Relaxed structures: R-3c PrAlO3(0001) on Cmc21 Si2N2O(110)

2 cells of PrAlO3(0001) on 2 of Si2N2O(110), with [2-1-10] along [1-10]; the film is strained by +5.0% and −2.2% in the plane and −0.4% along its normal. The learned potential PET-MAD placed the film on the substrate, for up to three pairs of terminations. DFT then relaxed up to 6 Å on each side of the interface, with the rest of the substrate held and the rest of the film rigid, and the same atoms of each slab alone.

The interface (18 Al, 32 N, 70 O, 18 Pr and 32 Si atoms), relaxed in r2SCAN+rVV10:
170
Lattice="0 5.2174 0 -9.6977 0 0 0 0 51.84" pbc="T T F"
N -8.97 2.259 6.787
N -4.121 2.259 6.787
Si -7.467 2.621 7.204
Si -2.618 2.621 7.204
O -6.883 4.103 7.314
O -2.034 4.103 7.314
N -6.517 1.462 7.946
N -1.668 1.462 7.946
Si -9.67 1.683 8.187
Si -4.821 1.683 8.187
Si -7.272 0.007 8.467
Si -2.423 0.007 8.467
N -8.953 0.19 8.755
N -4.104 0.19 8.755
O -9.477 2.77 9.422
O -4.628 2.77 9.422
Si -4.852 4.314 9.872
Si -0.003 4.314 9.872
N -6.53 4.71 9.931
N -1.681 4.71 9.931
N -8.95 4.506 11.411
N -4.102 4.506 11.411
Si -7.278 4.879 11.475
Si -2.429 4.879 11.475
O -7.019 1.174 12.005
O -2.17 1.174 12.005
N -6.524 3.775 12.566
N -1.675 3.775 12.566
Si -4.85 4.005 12.882
Si -0.001 4.005 12.882
Si -7.274 2.328 13.119
Si -2.425 2.328 13.119
N -8.948 2.558 13.435
N -4.1 2.558 13.435
O -9.443 5.16 13.996
O -4.594 5.16 13.996
Si -4.85 1.455 14.531
Si -0.001 1.455 14.531
N -6.524 1.84 14.596
N -1.675 1.84 14.596
N -8.948 1.605 16.073
N -4.1 1.605 16.073
Si -7.274 1.991 16.138
Si -2.425 1.991 16.138
O -7.019 3.503 16.674
O -2.17 3.503 16.674
N -6.524 0.887 17.234
N -1.675 0.887 17.234
Si -4.85 1.118 17.55
Si -0.001 1.118 17.55
Si -7.274 4.658 17.788
Si -2.425 4.658 17.788
N -8.948 4.888 18.104
N -4.1 4.888 18.104
O -9.443 2.272 18.664
O -4.594 2.272 18.664
Si -9.693 3.786 19.195
Si -4.862 3.778 19.206
N -1.673 4.144 19.244
N -6.528 4.194 19.28
N -8.943 3.995 20.738
Si -2.468 4.388 20.741
N -4.116 3.884 20.764
Si -7.255 4.357 20.843
O -2.477 0.793 20.943
O -6.94 0.612 21.457
N -6.524 3.23 21.927
N -1.688 3.321 21.879
Si -2.49 1.792 22.222
Si -9.679 3.419 22.18
Si -4.874 3.496 22.272
Si -7.225 1.788 22.584
N -8.937 1.95 22.668
N -4.058 2.109 22.947
N -1.674 1.039 23.443
O -9.296 4.475 23.397
O -4.636 4.671 23.387
Si -0.057 0.802 23.618
Si -4.988 0.958 23.908
N -6.556 1.454 24.11
O -9.56 1.169 25.244
Pr -2.244 2.109 25.361
O -4.323 0.931 25.471
O -2.197 4.413 25.699
Al -8.798 1.979 26.556
Al -3.755 4.756 26.556
Pr -5.693 2.007 27.28
O -7.826 3.257 27.262
O -0.705 2.308 27.397
O -5.484 4.819 27.425
O -8.162 0.692 27.544
O -3.575 3.138 27.465
Pr -0.722 4.748 27.514
O -2.904 0.599 27.709
Al -7.157 4.625 28.406
Al -2.415 2.083 28.61
O -6.263 3.384 29.541
O -1.797 3.568 29.518
O -6.532 0.794 29.569
O -8.801 4.436 29.612
Pr -4.099 4.615 29.622
O -1.268 0.961 29.661
O -3.929 1.881 29.73
Pr -8.766 2.015 29.684
Al -5.604 2.018 30.661
Al -0.791 4.66 30.682
O -5.013 0.603 31.732
O -0.165 3.212 31.732
O -9.55 0.616 31.799
Pr -2.434 2.058 31.768
O -7.266 2.191 31.772
O -4.702 3.225 31.799
Pr -7.283 4.666 31.768
O -2.417 4.8 31.772
Al -8.899 2.038 32.841
Al -4.05 4.647 32.841
O -3.394 0.852 33.881
O -0.829 1.885 33.912
Pr -5.674 2.018 33.914
O -8.243 3.46 33.881
O -5.678 4.493 33.912
Pr -0.825 4.626 33.914
O -7.933 0.864 33.951
O -3.084 3.473 33.951
Al -2.434 2.038 34.99
Al -7.283 4.646 34.99
O -1.781 0.603 36.029
O -6.63 3.212 36.029
O -6.318 0.616 36.096
Pr -8.899 2.058 36.065
O -4.034 2.191 36.069
O -1.469 3.225 36.096
Pr -4.05 4.666 36.065
O -8.883 4.8 36.069
Al -5.666 2.038 37.139
Al -0.817 4.647 37.139
O -4.7 0.864 38.248
O -0.162 0.852 38.178
O -7.295 1.885 38.209
Pr -2.441 2.018 38.211
O -9.549 3.473 38.248
O -5.01 3.46 38.178
O -2.446 4.493 38.209
Pr -7.29 4.626 38.211
Al -8.919 2.019 39.293
Al -4.082 4.647 39.328
O -8.369 0.522 40.279
Pr -0.937 4.665 40.326
Pr -5.632 2.063 40.367
O -0.845 2.188 40.412
O -7.931 3.139 40.436
O -3.392 3.242 40.367
O -5.708 4.741 40.351
O -3.16 0.642 40.473
Al -7.337 4.604 41.401
Al -2.541 2.06 41.625
O -6.818 0.884 42.288
Pr -8.942 1.989 42.458
O -8.958 4.464 42.518
O -1.503 0.854 42.618
O -4.251 1.977 42.578
O -6.353 3.5 42.63
O -1.881 3.485 42.641
Pr -4.185 4.661 42.649
Al -0.855 4.664 43.449
Al -5.932 1.836 43.529
O -5.348 0.352 44.425
O -7.429 2.194 44.539
Pr -7.543 4.566 44.704
O -0.096 4.747 44.966

The strained slab of R-3c PrAlO3(0001) alone (18 Al, 54 O and 18 Pr atoms), relaxed in r2SCAN+rVV10:
90
Lattice="0 5.2174 0 -9.6977 0 0 0 0 33.6" pbc="T T F"
O -9.685 1.84 6.87
Pr -2.227 2.178 7.137
O -2.282 4.524 7.315
O -4.373 1.133 7.398
Al -3.8 4.888 8.29
Al -8.893 2.022 8.357
O -8.294 0.606 9.224
Pr -5.531 2.055 9.219
O -7.808 3.17 9.167
O -3.404 3.213 9.198
O -0.771 2.298 9.309
O -5.482 4.754 9.26
Pr -0.811 4.73 9.363
O -2.908 0.608 9.54
Al -7.204 4.64 10.185
Al -2.391 2.112 10.41
O -6.594 0.873 11.317
O -1.834 3.584 11.375
O -8.87 4.477 11.397
Pr -4.106 4.644 11.438
O -1.328 0.982 11.516
O -4.023 1.944 11.451
Pr -8.793 2.038 11.464
O -6.312 3.49 11.45
Al -5.653 2.063 12.481
Al -0.808 4.684 12.508
O -5.026 0.623 13.542
O -0.177 3.232 13.542
O -9.562 0.636 13.609
Pr -2.446 2.078 13.578
O -7.279 2.212 13.582
O -4.714 3.245 13.609
Pr -7.295 4.687 13.578
O -2.43 4.82 13.582
Al -8.911 2.059 14.652
Al -4.062 4.667 14.652
O -3.406 0.872 15.691
O -0.842 1.905 15.722
Pr -5.686 2.038 15.725
O -8.255 3.481 15.691
O -5.69 4.513 15.722
Pr -0.837 4.646 15.725
O -7.945 0.884 15.761
O -3.096 3.493 15.761
Al -2.446 2.058 16.8
Al -7.295 4.667 16.8
O -1.793 0.623 17.839
O -6.642 3.232 17.839
O -6.33 0.636 17.906
Pr -8.911 2.078 17.875
O -4.046 2.212 17.879
O -1.481 3.245 17.906
Pr -4.062 4.687 17.875
O -8.895 4.82 17.879
Al -5.678 2.059 18.949
Al -0.829 4.667 18.949
O -0.174 0.872 19.988
O -7.307 1.905 20.019
Pr -2.453 2.038 20.022
O -5.022 3.481 19.988
O -2.458 4.513 20.019
Pr -7.302 4.646 20.022
O -4.712 0.884 20.058
O -9.561 3.493 20.058
Al -8.931 2.039 21.103
Al -4.094 4.667 21.138
O -8.381 0.542 22.09
Pr -0.95 4.685 22.136
Pr -5.644 2.083 22.177
O -0.857 2.209 22.222
O -7.943 3.159 22.246
O -3.404 3.262 22.178
O -5.72 4.762 22.161
O -3.172 0.663 22.284
Al -7.349 4.624 23.211
Al -2.553 2.08 23.436
O -6.83 0.904 24.098
Pr -8.954 2.009 24.268
O -8.97 4.484 24.328
O -1.515 0.874 24.428
O -4.263 1.997 24.388
O -6.365 3.52 24.44
O -1.893 3.505 24.451
Pr -4.197 4.681 24.459
Al -5.944 1.856 25.339
Al -0.867 4.684 25.259
O -5.36 0.373 26.235
O -7.441 2.214 26.35
Pr -7.555 4.586 26.515
O -0.108 4.767 26.776
